Relaxed point defects in AsSeS (C2/m)

Each is one defect in a periodic cell, named by the atoms that it adds and removes. Nearby atoms may have rearranged, and its site needn't be the most stable one. Unless it was free, the lattice is the bulk crystal's, which may come from another functional.

One As vacancy (As15S16Se16, charge -1), loosely relaxed in r2SCAN+rVV10:
47
Lattice="-10.6242 0 0.1447 5.2967 7.561 6.6939 -5.2967 7.561 -6.6939" pbc="T T T"
Se -11.723 7.545 -5.884
S -3.546 5.793 -3.834
S -8.902 7.57 -3.763
S -3.538 9.311 -3.848
S -7.057 3.889 -2.905
S -7.043 7.55 -2.941
S -7.053 11.201 -2.918
S -12.366 5.718 -2.831
S -12.362 9.388 -2.838
As -1.676 3.713 -1.156
As -6.994 5.608 -1.172
As -6.998 9.487 -1.203
As -1.675 11.41 -1.144
As -1.638 7.565 -1.015
As -6.874 1.769 -0.917
As -6.875 13.338 -0.889
Se -4.028 3.781 -0.837
Se -4.027 11.351 -0.84
Se -9.312 5.689 -0.705
Se -4.002 7.563 -0.748
Se -9.312 9.428 -0.716
Se -9.237 1.838 -0.577
Se -9.244 13.285 -0.573
Se -1.345 1.896 0.79
Se -1.347 13.23 0.783
Se -6.619 3.707 0.929
Se -1.391 5.668 0.877
Se -6.602 7.556 0.918
Se -1.389 9.465 0.875
Se -6.623 11.412 0.929
As -3.78 1.856 1.136
As -3.796 13.32 1.121
As -8.966 3.491 1.309
As -3.762 5.674 1.257
As -8.918 7.559 1.292
As -3.762 9.49 1.268
As -8.972 11.625 1.313
S -3.62 3.747 2.972
S 1.78 5.701 2.964
S -3.642 7.578 3.023
S 1.783 9.438 2.954
S -3.623 11.38 2.975
S -6.994 5.686 3.924
S -1.79 7.566 3.859
S -6.993 9.443 3.92
As 3.875 7.554 5.571
Se 1.459 7.568 5.927

One As vacancy (As15S16Se16, charge -3), relaxed in r2SCAN+rVV10:
47
Lattice="-10.6242 0 0.1447 5.2967 7.561 6.6939 -5.2967 7.561 -6.6939" pbc="T T T"
Se -11.734 7.555 -5.829
S -3.648 5.691 -3.856
S -3.661 9.434 -3.854
S -8.938 7.566 -3.696
S -6.968 3.889 -2.9
S -12.438 5.579 -2.858
S -7.066 7.562 -2.924
S -12.45 9.543 -2.855
S -6.966 11.217 -2.907
As -1.671 3.794 -1.489
As -1.669 11.34 -1.493
As -7.04 5.61 -1.182
As -7.038 9.49 -1.202
As -6.863 1.759 -0.874
As -6.863 13.345 -0.858
Se -3.985 3.783 -0.835
Se -9.341 5.667 -0.816
As -1.566 7.571 -0.784
Se -9.338 9.451 -0.815
Se -3.981 11.351 -0.837
Se -9.234 1.856 -0.679
Se -3.95 7.559 -0.722
Se -9.235 13.269 -0.675
Se -1.296 1.826 0.925
Se -6.692 3.694 0.92
Se -1.376 5.713 0.921
Se -1.375 9.418 0.924
Se -6.692 11.431 0.922
Se -1.295 13.301 0.922
Se -6.578 7.56 0.99
As -3.706 13.29 1.141
As -3.705 1.835 1.173
As -9.077 3.478 1.233
As -9.079 11.643 1.237
As -3.745 5.644 1.251
As -3.741 9.48 1.292
As -8.888 7.561 1.368
S 1.723 5.734 2.92
S 1.723 9.403 2.913
S -3.526 3.779 2.957
S -3.529 11.336 2.961
S -3.663 7.573 3.058
S -7.033 5.609 3.884
S -1.798 7.564 3.868
S -7.04 9.517 3.894
As 3.971 7.565 5.913
Se 1.539 7.563 5.985

One As vacancy (As15S16Se16, charge -5), loosely relaxed in r2SCAN+rVV10:
47
Lattice="-10.6242 0 0.1447 5.2967 7.561 6.6939 -5.2967 7.561 -6.6939" pbc="T T T"
Se -11.781 7.553 -5.888
S -3.595 5.662 -3.855
S -3.598 9.46 -3.858
S -8.874 7.564 -3.663
S -6.981 3.934 -2.878
S -6.984 7.554 -2.878
S -6.974 11.166 -2.883
S -12.382 5.573 -2.838
S -12.387 9.542 -2.838
As -1.626 3.821 -1.451
As -1.627 11.299 -1.453
As -6.852 5.668 -1.066
As -6.857 9.457 -1.087
As -6.979 1.771 -0.949
As -6.974 13.354 -0.927
Se -3.964 3.826 -0.81
Se -9.281 5.74 -0.765
Se -9.278 9.374 -0.772
Se -3.963 11.298 -0.814
Se -9.305 1.899 -0.746
Se -9.304 13.226 -0.734
Se -3.995 7.561 -0.621
As -1.322 7.563 -0.614
Se -1.303 1.832 0.907
Se -6.688 3.735 0.91
As -9.167 7.555 0.89
Se -6.648 7.553 0.864
Se -6.692 11.384 0.91
Se -1.302 13.295 0.905
Se -1.359 5.734 0.959
Se -1.359 9.395 0.955
As -3.709 1.875 1.234
As -3.831 5.751 1.155
As -3.827 9.401 1.156
As -3.71 13.281 1.235
As -9.069 3.603 1.388
As -9.074 11.521 1.394
S 1.716 5.506 2.878
S 1.715 9.616 2.879
S -3.531 3.668 2.964
S -3.711 7.567 3.04
S -3.536 11.458 2.964
S -1.822 7.563 3.812
S -7.064 5.528 3.886
S -7.067 9.59 3.888
Se 1.495 7.559 5.945
As 3.907 7.565 5.903

One As vacancy (As15S16Se16, charge -2, atomic moments summing to 0.7 μB), relaxed in r2SCAN+rVV10:
47
Lattice="-10.6242 0 0.1447 5.2967 7.561 6.6939 -5.2967 7.561 -6.6939" pbc="T T T"
Se -11.706 7.506 -5.861
S -3.689 5.623 -3.898
S -3.697 9.354 -3.842
S -8.974 7.593 -3.679
S -12.461 5.529 -2.951
S -7.011 3.848 -2.919
S -7.092 7.464 -2.939
S -12.483 9.434 -2.88
S -6.922 11.17 -2.91
As -1.657 3.781 -1.547
As -1.671 11.248 -1.49
As -7.059 5.7 -1.306
As -6.994 9.598 -1.042
As -6.849 13.439 -1
Se -3.956 3.77 -0.859
Se -3.985 11.302 -0.861
As -6.796 1.89 -0.832
Se -9.338 5.661 -0.781
Se -9.315 9.417 -0.777
Se -9.17 1.811 -0.654
Se -3.958 7.51 -0.699
As -1.572 7.578 -0.721
Se -9.223 13.251 -0.716
Se -1.251 1.828 0.905
Se -1.419 5.742 0.936
Se -6.69 11.338 0.905
Se -1.343 13.292 0.904
Se -6.682 3.654 0.955
Se -6.581 7.537 1.043
Se -1.371 9.448 0.952
As -3.638 2.142 1.12
As -9.064 11.623 1.124
As -9.072 3.418 1.217
As -3.734 9.774 1.209
As -3.809 13.606 1.175
As -3.8 5.912 1.329
As -8.873 7.494 1.531
S -3.478 3.738 2.972
S 1.719 5.663 2.957
S 1.712 9.321 2.979
S -3.601 11.322 3
S -3.669 7.518 3.125
S -7.017 5.51 3.883
S -1.769 7.494 3.863
S -7.015 9.478 3.871
As 3.963 7.507 5.909
Se 1.544 7.562 5.933

One Se vacancy (As16S16Se15, charge +2), loosely relaxed in r2SCAN+rVV10:
47
Lattice="-10.6242 0 0.1447 5.2967 7.561 6.6939 -5.2967 7.561 -6.6939" pbc="T T T"
As -13.469 7.6 -5.308
S -3.744 6.003 -3.97
S -3.452 9.314 -3.881
S -8.903 7.544 -3.667
S -12.502 5.947 -3.013
S -7.088 3.666 -2.861
S -7.028 7.584 -2.851
S -6.992 11.475 -2.869
S -12.251 9.461 -2.848
As -1.629 7.635 -1.474
As -6.868 1.815 -1.447
As -6.927 9.211 -1.138
As -6.785 12.989 -1.044
Se -3.968 7.629 -0.875
As -6.875 5.571 -0.82
Se -9.282 9.542 -0.825
Se -3.942 11.389 -0.763
As -1.548 11.413 -0.761
Se -3.974 3.746 -0.694
As -1.594 3.742 -0.677
Se -9.255 5.511 -0.723
Se -9.126 13.357 -0.634
Se -9.146 1.654 -0.52
Se -1.403 9.495 0.83
Se -1.396 5.681 0.898
Se -6.752 7.567 0.908
Se -6.676 11.417 0.936
Se -1.434 1.96 1.04
Se -6.66 3.853 1.038
As -9.07 11.333 0.967
Se -1.396 13.184 1.032
As -3.82 1.697 1.138
As -9.032 3.751 1.11
As -3.791 9.302 1.062
As -3.749 13.099 1.316
As -3.74 5.575 1.375
As -9.125 7.566 1.488
S -3.604 7.614 2.923
S 1.689 9.389 2.887
S 1.613 5.827 2.956
S -3.684 11.26 3.077
S -3.614 4.003 3.182
S -1.731 7.642 3.731
S -7.132 5.849 3.9
S -7.089 9.358 3.892
As 3.65 7.598 5.277
Se 1.305 7.555 5.983

One Se vacancy (As16S16Se15, charge +4), loosely relaxed in r2SCAN+rVV10:
47
Lattice="-10.6242 0 0.1447 5.2967 7.561 6.6939 -5.2967 7.561 -6.6939" pbc="T T T"
As -13.408 7.888 -6.226
S -3.57 8.339 -4.269
S -8.81 7.371 -3.667
S -3.536 5.355 -3.458
S -12.324 8.156 -3.47
S -6.983 3.9 -2.98
S -12.295 5.898 -2.953
S -6.971 7.349 -2.758
S -7.086 11.439 -2.808
As -6.857 2.059 -1.606
As -1.709 11.668 -1.155
As -6.942 9.196 -1.14
As -6.777 12.904 -0.987
Se -9.175 2 -0.881
Se -4.04 11.384 -0.893
As -1.595 7.54 -0.756
Se -3.969 7.624 -0.802
Se -9.289 9.38 -0.835
As -1.647 3.765 -0.678
As -6.816 5.621 -0.739
Se -4.036 3.752 -0.531
Se -9.22 5.551 -0.535
Se -9.147 13.434 -0.516
Se -1.422 9.479 0.781
Se -1.384 13.183 0.772
Se -6.719 7.622 0.935
Se -1.454 1.973 1.005
Se -1.45 5.699 1.049
Se -6.652 11.368 0.965
As -3.866 1.746 1.117
As -3.816 9.355 1.082
As -9.149 7.88 1.217
Se -6.631 3.871 1.257
As -3.739 13.144 1.322
As -8.964 4.143 1.494
As -3.854 5.618 1.53
As -8.999 11.54 1.46
S 1.707 9.547 2.897
S 1.578 5.895 3.023
S -3.6 7.694 2.98
S -3.596 11.38 2.975
S -3.728 4.031 3.256
S -1.698 7.761 3.704
S -7.158 5.93 3.925
S -7.055 9.485 3.879
As 3.603 7.766 5.363
Se 1.258 7.687 5.937

One S vacancy (As16S15Se16, charge +2), relaxed in r2SCAN+rVV10:
47
Lattice="-10.6242 0 0.1447 5.2967 7.561 6.6939 -5.2967 7.561 -6.6939" pbc="T T T"
Se -11.976 7.566 -5.816
As -14.376 7.562 -5.438
S -3.547 5.625 -3.792
S -3.547 9.507 -3.792
S -8.737 7.562 -3.727
S -7.028 3.727 -2.87
S -7.032 11.4 -2.872
S -12.311 5.659 -2.814
S -12.311 9.462 -2.816
As -1.596 3.77 -1.165
As -1.578 7.56 -1.175
As -1.601 11.347 -1.163
As -6.948 1.803 -1.122
As -6.948 13.313 -1.118
As -6.999 5.517 -0.916
As -6.993 9.594 -0.905
Se -3.953 3.735 -0.76
Se -3.953 7.564 -0.784
Se -3.956 11.386 -0.754
Se -9.295 1.886 -0.705
Se -9.348 5.662 -0.734
Se -9.344 9.469 -0.728
Se -9.296 13.244 -0.702
Se -1.331 5.659 0.798
Se -1.331 9.45 0.803
Se -1.215 1.871 0.851
Se -6.703 3.86 0.885
Se -6.713 7.56 0.915
Se -6.701 11.26 0.888
Se -1.217 13.244 0.855
As -3.692 5.591 1.116
As -3.692 9.508 1.11
As -9.119 3.782 1.304
As -9.086 7.566 1.316
As -9.118 11.341 1.303
As -3.542 1.677 1.392
As -3.546 13.432 1.402
S 1.683 5.706 2.93
S 1.682 9.422 2.929
S -3.556 3.745 3
S -3.618 7.557 2.997
S -3.554 11.388 3.004
S -1.761 7.558 3.806
S -7.084 5.681 3.903
S -7.082 9.429 3.896
As 3.747 7.555 5.557
Se 1.376 7.565 6.005

One S vacancy (As16S15Se16, charge -2), relaxed in r2SCAN+rVV10:
47
Lattice="-10.6242 0 0.1447 5.2967 7.561 6.6939 -5.2967 7.561 -6.6939" pbc="T T T"
As -14.374 7.434 -5.78
Se -11.992 7.597 -5.836
S -3.508 5.623 -3.892
S -3.489 9.582 -3.807
S -8.902 7.61 -3.657
S -12.277 5.626 -2.884
S -12.233 9.59 -2.858
S -6.981 11.434 -2.901
S -7.015 3.889 -2.815
As -1.637 3.838 -1.5
As -1.601 11.295 -1.355
As -6.891 13.15 -1.378
As -6.916 1.628 -1.099
As -6.873 5.42 -0.963
Se -3.952 3.9 -0.864
Se -9.247 13.225 -0.863
Se -9.26 1.824 -0.807
Se -9.259 5.76 -0.823
Se -3.938 11.274 -0.823
Se -3.888 7.611 -0.734
As -1.319 7.592 -0.671
Se -9.212 9.375 -0.694
As -6.629 9.366 -0.532
Se -1.353 1.86 0.92
Se -6.686 3.875 0.94
Se -1.341 5.704 0.912
As -9.202 7.556 0.878
As -3.846 9.399 0.897
Se -1.307 9.424 0.891
Se -6.7 11.301 0.939
Se -1.362 13.301 0.973
As -3.756 5.601 1.09
Se -6.653 7.63 1.086
As -3.714 1.692 1.397
As -9.108 11.232 1.391
As -9.057 3.813 1.551
As -3.717 13.383 1.584
S 1.582 9.602 2.937
S -3.557 3.767 2.963
S 1.666 5.562 2.951
S -3.685 7.547 3.009
S -3.591 11.587 3.085
S -1.796 7.519 3.711
S -7.105 5.557 3.947
S -7.151 9.612 3.855
As 3.675 7.543 5.955
Se 1.311 7.616 5.969

One S vacancy (As16S15Se16, charge -4), loosely relaxed in r2SCAN+rVV10:
47
Lattice="-10.6242 0 0.1447 5.2967 7.561 6.6939 -5.2967 7.561 -6.6939" pbc="T T T"
Se -11.969 7.614 -5.726
As -14.304 7.625 -5.077
S -3.486 5.827 -3.762
S -8.687 7.542 -3.703
S -3.511 9.4 -3.716
S -7.016 11.494 -2.977
S -6.952 3.788 -2.878
S -12.246 5.834 -2.779
S -12.247 9.39 -2.809
As -1.499 7.618 -1.355
As -6.901 13.143 -1.345
As -6.727 5.342 -1.103
As -6.858 1.696 -0.916
Se -3.89 7.577 -0.881
Se -9.273 1.937 -0.797
Se -9.295 5.645 -0.771
Se -9.294 9.493 -0.776
Se -3.937 11.279 -0.774
Se -9.25 13.228 -0.828
Se -3.937 3.837 -0.73
As -1.403 3.785 -0.661
As -1.434 11.361 -0.652
As -6.654 9.352 -0.623
As -9.313 3.84 0.778
Se -6.665 3.899 0.789
As -3.917 9.406 0.768
Se -6.676 11.213 0.842
As -9.255 11.301 0.757
Se -1.368 5.631 0.876
Se -1.362 9.526 0.875
Se -1.33 1.924 0.968
Se -6.728 7.582 1.047
Se -1.331 13.237 0.982
As -3.719 1.586 1.25
As -3.838 5.428 1.198
As -9.133 7.62 1.454
As -3.662 13.287 1.612
S 1.597 5.851 2.899
S 1.591 9.371 2.939
S -3.638 3.834 3.012
S -3.628 7.531 2.973
S -3.579 11.511 3.132
S -1.801 7.526 3.85
S -7.17 5.831 3.897
S -7.155 9.388 3.87
As 3.658 7.613 5.229
Se 1.347 7.582 5.938

One S vacancy (As16S15Se16, charge +1, atomic moments summing to 0.7 μB), relaxed in r2SCAN+rVV10:
47
Lattice="-10.6242 0 0.1447 5.2967 7.561 6.6939 -5.2967 7.561 -6.6939" pbc="T T T"
Se -11.972 7.561 -5.786
As -14.367 7.565 -5.455
S -3.55 5.621 -3.803
S -3.55 9.511 -3.802
S -8.732 7.557 -3.703
S -7.018 11.417 -2.852
S -7.016 3.71 -2.848
S -12.313 5.658 -2.825
S -12.311 9.463 -2.829
As -1.608 3.769 -1.155
As -1.589 7.561 -1.189
As -1.614 11.348 -1.155
As -6.911 1.796 -1.123
As -6.912 13.315 -1.125
As -6.978 5.506 -0.922
As -6.976 9.603 -0.91
Se -3.956 3.78 -0.78
Se -3.959 7.564 -0.813
Se -3.962 11.344 -0.778
Se -9.271 1.878 -0.705
Se -9.33 5.66 -0.741
Se -9.33 9.47 -0.739
Se -9.272 13.252 -0.703
Se -1.244 1.878 0.846
Se -1.339 5.666 0.791
Se -1.341 9.447 0.794
Se -1.247 13.233 0.848
Se -6.702 3.856 0.894
Se -6.7 7.564 0.936
Se -6.701 11.266 0.895
As -3.703 5.585 1.121
As -3.708 9.506 1.108
As -9.117 3.774 1.298
As -9.068 7.566 1.312
As -9.118 11.354 1.298
As -3.58 1.673 1.414
As -3.582 13.424 1.427
S 1.672 5.707 2.923
S 1.674 9.425 2.924
S -3.553 3.76 3.011
S -3.593 7.561 2.985
S -3.551 11.375 3.013
S -1.742 7.56 3.815
S -7.099 5.682 3.906
S -7.096 9.433 3.903
As 3.727 7.556 5.568
Se 1.363 7.566 6.006

One interstitial As atom (As17S16Se16, charge +1), relaxed in r2SCAN+rVV10:
49
Lattice="-10.6242 0 0.1447 5.2967 7.561 6.6939 -5.2967 7.561 -6.6939" pbc="T T T"
Se -11.979 7.537 -5.724
As -14.412 7.53 -5.17
As -10.821 5.701 -4.538
S -3.658 9.345 -3.785
S -3.886 5.765 -3.743
S -9.031 7.806 -3.526
S -7 3.674 -2.951
S -7.043 11.295 -2.881
S -7.148 7.659 -2.792
S -12.429 9.284 -2.789
S -12.734 5.664 -2.633
As -1.709 7.565 -1.352
As -6.872 1.95 -1.347
As -6.958 9.397 -1.166
As -6.784 13.128 -1.181
Se -9.206 1.845 -0.788
Se -9.31 5.575 -0.795
As -6.926 5.74 -0.813
Se -4.064 7.593 -0.786
As -1.362 11.212 -0.809
Se -9.185 13.203 -0.76
As -1.658 3.731 -0.651
Se -4.028 3.794 -0.705
Se -9.306 9.524 -0.727
Se -3.877 11.391 -0.747
As -3.545 13.349 0.596
Se -0.992 12.962 0.809
As -9.116 3.708 0.894
Se -6.719 3.782 0.876
Se -1.472 5.656 0.944
Se -6.764 7.547 0.938
Se -1.41 9.389 0.874
Se -6.527 11.416 0.852
As -9.181 11.457 0.932
Se -1.477 1.916 1.016
As -3.852 5.864 1.067
As -3.79 9.567 1.355
As -3.819 2.065 1.542
As -9.116 7.527 1.578
S 1.728 5.714 2.934
S 1.697 9.33 2.917
S -3.647 7.622 2.954
S -3.684 3.824 3.135
S -3.627 11.187 3.106
S -7 5.757 3.834
S -1.767 7.579 3.785
S -7.044 9.336 3.858
As 3.737 7.554 5.193
Se 1.377 7.605 5.758

One interstitial As atom (As17S16Se16, charge +3), loosely relaxed in r2SCAN+rVV10:
49
Lattice="-10.6242 0 0.1447 5.2967 7.561 6.6939 -5.2967 7.561 -6.6939" pbc="T T T"
As -14.083 7.553 -5.864
Se -11.748 7.54 -5.771
As -5.802 7.528 -4.325
S -3.358 5.423 -3.672
S -9.203 7.684 -3.727
S -3.529 9.738 -3.633
S -7.022 3.59 -2.864
S -12.073 5.513 -2.858
S -7.031 11.499 -2.881
S -12.258 9.635 -2.78
S -7.434 7.555 -2.736
As -6.791 1.831 -1.245
As -1.394 3.961 -1.239
As -1.506 11.246 -1.24
As -6.85 13.215 -1.24
Se -3.943 7.468 -1.002
As -1.599 7.614 -0.995
Se -3.76 3.747 -0.852
As -6.905 5.49 -0.893
As -6.816 9.554 -0.892
Se -3.841 11.451 -0.856
Se -9.28 5.68 -0.785
Se -9.187 13.257 -0.76
Se -9.135 1.852 -0.734
Se -9.211 9.474 -0.74
Se -1.347 5.679 0.739
As -3.779 5.55 0.839
Se -6.713 7.565 0.788
Se -1.325 9.444 0.817
As -3.713 13.275 0.848
Se -6.631 3.834 0.946
Se -6.568 11.247 0.945
As -9.133 7.613 0.966
Se -1.277 13.205 1.05
Se -1.326 1.87 1.155
As -3.744 1.937 1.53
As -3.676 9.423 1.486
As -8.97 3.884 1.578
As -8.904 11.286 1.574
S 1.761 5.752 2.9
S 1.731 9.389 2.891
S -3.618 3.862 2.999
S -3.493 7.588 2.976
S -3.597 11.17 3.008
S -6.959 5.745 3.798
S -1.608 7.587 3.759
S -7.002 9.358 3.846
As 3.73 7.561 5.206
Se 1.411 7.575 5.859

One interstitial As atom (As17S16Se16, charge +5), loosely relaxed in r2SCAN+rVV10:
49
Lattice="-10.6242 0 0.1447 5.2967 7.561 6.6939 -5.2967 7.561 -6.6939" pbc="T T T"
Se -11.962 7.529 -5.831
As -14.313 7.526 -5.128
S -3.575 5.674 -3.773
S -8.951 7.452 -3.713
S -3.552 9.224 -3.722
S -7.037 10.97 -3.041
S -6.829 3.926 -2.914
S -7.068 7.455 -2.918
S -12.335 5.73 -2.764
S -12.272 9.28 -2.83
As -6.899 9.347 -1.391
As -1.646 11.31 -1.411
As -6.782 5.606 -1.289
As -1.413 7.678 -1.156
As -1.603 4.126 -1.075
As -6.949 13.49 -1.142
As -6.821 1.943 -0.902
Se -3.965 11.189 -0.884
Se -9.258 13.121 -0.904
Se -9.217 2.025 -0.764
Se -3.968 3.819 -0.783
Se -9.118 5.687 -0.715
Se -3.843 7.532 -0.718
Se -9.241 9.373 -0.696
Se -1.391 1.743 0.804
Se -1.184 9.379 0.828
As -3.541 9.486 0.85
Se -1.329 13.214 0.787
Se -6.613 3.716 0.873
As -9.03 3.831 0.906
Se -1.34 5.582 0.953
Se -6.639 11.361 0.994
As -9.065 11.461 1.007
As -3.746 2.085 1.083
As -3.697 5.838 1.267
Se -6.681 7.56 1.368
As -9.082 7.824 1.442
As -3.66 13.205 1.463
As -5.904 9.55 2.46
S 1.357 9.584 2.84
S -3.654 3.478 2.949
S -3.66 7.373 3.11
S -3.433 11.512 3.054
S 1.5 6.103 3.656
S -7.253 5.37 3.755
S -1.77 7.516 3.826
S -7.524 9.588 4.03
Se 1.35 7.385 5.588
As 3.758 7.497 5.849

One interstitial As atom (As17S16Se16, charge -1), loosely relaxed in r2SCAN+rVV10:
49
Lattice="-10.6242 0 0.1447 5.2967 7.561 6.6939 -5.2967 7.561 -6.6939" pbc="T T T"
As -14.51 7.525 -5.842
Se -12.093 7.617 -5.696
S -9.561 7.171 -3.757
S -3.627 9.488 -3.783
S -3.527 5.554 -3.732
As -8.012 8.705 -3.516
S -12.322 9.562 -3.007
S -6.985 3.9 -2.924
S -7.007 11.617 -2.887
S -6.355 7.397 -2.784
S -12.287 5.499 -2.744
As -1.544 11.332 -1.644
As -1.597 3.692 -1.36
As -6.826 5.641 -1.369
As -6.889 13.367 -1.366
Se -3.866 11.334 -1.032
Se -3.943 3.853 -0.914
Se -3.741 7.648 -0.947
Se -9.176 5.706 -0.802
As -1.374 7.494 -0.812
Se -9.143 9.411 -0.818
Se -9.239 13.285 -0.84
Se -9.394 1.889 -0.661
As -6.635 1.915 -0.515
As -6.813 9.51 -0.516
As -4.241 1.927 0.511
As -3.667 9.531 0.677
Se -1.278 9.456 0.772
Se -1.333 5.737 0.921
Se -1.397 1.727 1.036
Se -6.799 3.788 1.024
Se -1.43 13.218 0.969
As -8.963 7.271 1.14
Se -6.594 7.603 1.057
Se -6.697 11.38 1.09
As -9.179 3.518 1.297
As -3.797 13.113 1.383
As -3.688 5.856 1.523
As -9.026 11.31 1.644
S 1.727 5.73 2.863
S -3.584 4.109 2.97
S -3.517 7.651 3.023
S 1.724 9.52 3.007
S -3.562 11.357 2.983
S -1.644 7.588 3.793
S -7.027 5.683 3.861
S -7.024 9.496 3.935
Se 1.362 7.583 5.813
As 3.797 7.503 6.056

One interstitial Se atom (As16S16Se17, charge +2), loosely relaxed in r2SCAN+rVV10:
49
Lattice="-10.6242 0 0.1447 5.2967 7.561 6.6939 -5.2967 7.561 -6.6939" pbc="T T T"
Se -11.981 7.44 -5.754
As -14.395 7.542 -5.103
Se -10.832 9.34 -4.775
S -3.672 5.74 -3.751
S -3.76 9.346 -3.724
S -9.088 7.286 -3.455
S -6.97 3.733 -3.024
S -7.086 11.324 -2.977
S -12.444 5.783 -2.765
S -7.197 7.521 -2.822
S -12.644 9.399 -2.54
As -6.726 2.037 -1.441
As -6.891 13.17 -1.385
As -1.722 7.501 -1.301
As -7.03 5.91 -0.987
As -6.947 9.539 -0.986
Se -9.076 1.841 -0.854
Se -3.824 3.625 -0.8
As -1.382 3.896 -0.826
Se -9.368 5.552 -0.766
Se -4.087 7.473 -0.751
Se -9.318 9.517 -0.803
Se -9.201 13.24 -0.781
Se -3.995 11.299 -0.677
As -1.604 11.355 -0.649
As -3.393 1.73 0.621
Se -6.439 3.734 0.626
Se -0.791 2.163 0.782
As -9.066 3.544 0.853
Se -1.404 5.682 0.912
Se -6.79 7.525 0.922
Se -1.473 9.415 0.93
As -9.109 11.348 0.896
Se -6.714 11.296 0.887
Se -1.452 13.191 1.033
As -3.855 9.403 1.125
As -3.792 5.637 1.301
As -3.802 13.076 1.48
As -9.141 7.514 1.581
S 1.668 5.693 2.915
S -3.681 7.439 2.944
S 1.723 9.312 2.919
S -3.715 3.882 3.149
S -3.646 11.236 3.078
S -1.774 7.42 3.702
S -7 9.24 3.815
S -7.081 5.661 3.862
As 3.737 7.461 5.183
Se 1.375 7.446 5.807

One interstitial Se atom (As16S16Se17, charge +4), loosely relaxed in r2SCAN+rVV10:
49
Lattice="-10.6242 0 0.1447 5.2967 7.561 6.6939 -5.2967 7.561 -6.6939" pbc="T T T"
Se -11.911 7.634 -5.628
As -14.281 7.681 -5.625
As -9.28 5.418 -4.695
S -3.605 5.402 -3.678
Se -7.403 8.615 -3.694
S -6.147 6.834 -3.628
S -3.52 9.825 -3.643
S -7.072 3.475 -2.873
S -12.192 9.75 -2.935
S -12.324 5.438 -2.839
S -9.428 6.769 -2.826
S -7.053 11.696 -2.77
As -1.429 11.253 -1.273
As -6.935 1.816 -1.175
As -1.697 3.938 -1.198
Se -3.977 7.728 -1.099
Se -4.027 3.695 -1.01
Se -9.271 5.529 -1.018
As -1.619 7.564 -1.025
As -6.901 9.78 -1.036
As -6.828 13.393 -1.001
As -6.847 5.523 -0.865
Se -9.267 9.476 -0.861
Se -3.762 11.524 -0.752
Se -9.268 1.829 -0.702
Se -9.231 13.349 -0.573
As -3.726 1.894 0.642
Se -1.419 5.739 0.749
Se -6.683 7.584 0.71
Se -1.402 9.426 0.68
As -3.846 9.528 0.72
Se -6.719 11.336 0.938
Se -1.332 2.08 0.959
Se -6.685 3.932 0.985
As -9.036 7.808 1.107
As -9.086 11.466 1.376
Se -1.598 13.248 1.355
As -8.997 3.953 1.649
As -3.749 5.799 1.57
S 1.73 9.329 2.819
S 1.719 5.838 2.925
S -3.551 7.584 3.024
S -3.622 4.066 3.06
S -3.703 10.986 3.11
S -6.997 9.276 3.698
S -7.011 5.768 3.851
S -1.668 7.527 3.859
As 3.679 7.575 5.183
Se 1.385 7.549 5.819

One interstitial Se atom (As16S16Se17, charge -2), relaxed in r2SCAN+rVV10:
49
Lattice="-10.6242 0 0.1447 5.2967 7.561 6.6939 -5.2967 7.561 -6.6939" pbc="T T T"
Se -11.929 7.506 -5.554
As -14.354 7.587 -5.071
S -3.645 5.754 -3.755
S -8.878 7.492 -3.721
S -3.698 9.333 -3.67
S -6.925 11.417 -3.027
S -6.753 3.795 -2.864
S -6.997 7.352 -2.912
S -12.398 5.709 -2.766
S -12.405 9.338 -2.773
As -6.837 13.182 -1.502
As -6.82 5.605 -1.377
As -1.56 7.454 -1.274
As -1.661 11.119 -1.089
Se -9.267 13.317 -1.028
As -1.546 3.799 -0.91
Se -9.234 5.539 -0.868
Se -9.293 9.48 -0.862
As -6.815 9.415 -0.769
Se -4.066 11.276 -0.795
Se -3.965 7.56 -0.733
Se -9.063 1.904 -0.645
Se -4.059 3.808 -0.619
As -6.645 1.803 -0.469
As -9.24 11.474 0.593
Se -1.257 9.476 0.732
Se -6.815 11.349 0.746
Se -1.351 5.645 0.799
Se -1.384 13.227 0.752
Se -1.253 1.968 0.856
As -9.123 3.796 0.884
Se -6.625 3.773 1.016
Se -6.727 7.656 0.998
As -3.677 2.075 1.188
As -3.8 5.78 1.211
As -3.694 9.484 1.207
As -3.785 13.396 1.194
As -9.112 7.6 1.495
S 1.418 9.476 2.774
S 1.7 5.887 2.92
S -3.449 7.603 2.949
S -3.296 11.406 2.928
S -3.565 3.826 2.963
Se -5.532 10.185 3.49
S -1.562 7.484 3.747
S -7.035 5.726 3.85
S 3.095 9.32 3.932
As 3.753 7.269 5.512
Se 1.369 7.506 5.971

One interstitial Se atom (As16S16Se17, charge -4), loosely relaxed in r2SCAN+rVV10:
49
Lattice="-10.6242 0 0.1447 5.2967 7.561 6.6939 -5.2967 7.561 -6.6939" pbc="T T T"
Se -11.896 7.41 -5.787
As -14.441 7.627 -5.76
S -3.575 9.577 -3.796
S -3.807 5.57 -3.713
S -8.906 7.643 -3.679
S -12.512 5.565 -2.885
S -7.011 7.624 -2.919
S -7.032 11.188 -2.878
S -6.773 3.596 -2.751
S -12.331 9.571 -2.816
As -1.68 3.905 -1.35
As -1.548 11.364 -1.443
As -6.865 9.365 -1.343
As -6.669 1.699 -1.244
As -1.392 7.494 -0.859
Se -3.93 11.321 -0.896
Se -9.267 9.398 -0.832
Se -9.057 1.81 -0.727
Se -4.078 3.904 -0.739
Se -9.253 5.694 -0.744
Se -3.972 7.544 -0.74
As -6.767 13.177 -0.74
Se -9.335 13.376 -0.716
As -6.702 5.654 -0.615
Se -1.34 5.672 0.749
As -3.932 13.186 0.71
As -9.226 7.58 0.818
Se -1.235 9.309 0.765
Se -1.373 13.294 0.832
Se -1.382 1.883 0.914
As -3.941 5.733 0.867
Se -6.689 7.522 0.942
Se -6.88 11.415 0.889
Se -6.672 3.816 1.005
As -3.631 9.332 1.406
As -9.27 11.561 1.38
As -3.763 1.848 1.468
As -9.078 3.866 1.492
S 1.462 9.615 2.756
S 1.687 5.589 2.949
S -3.189 11.283 2.864
S -3.604 3.632 2.985
S -3.409 7.648 3.055
Se -5.364 10.344 3.431
S -1.492 7.663 3.739
S -7.039 5.566 3.844
S -7.482 9.466 4.019
Se 1.357 7.466 5.887
As 3.902 7.567 6.001
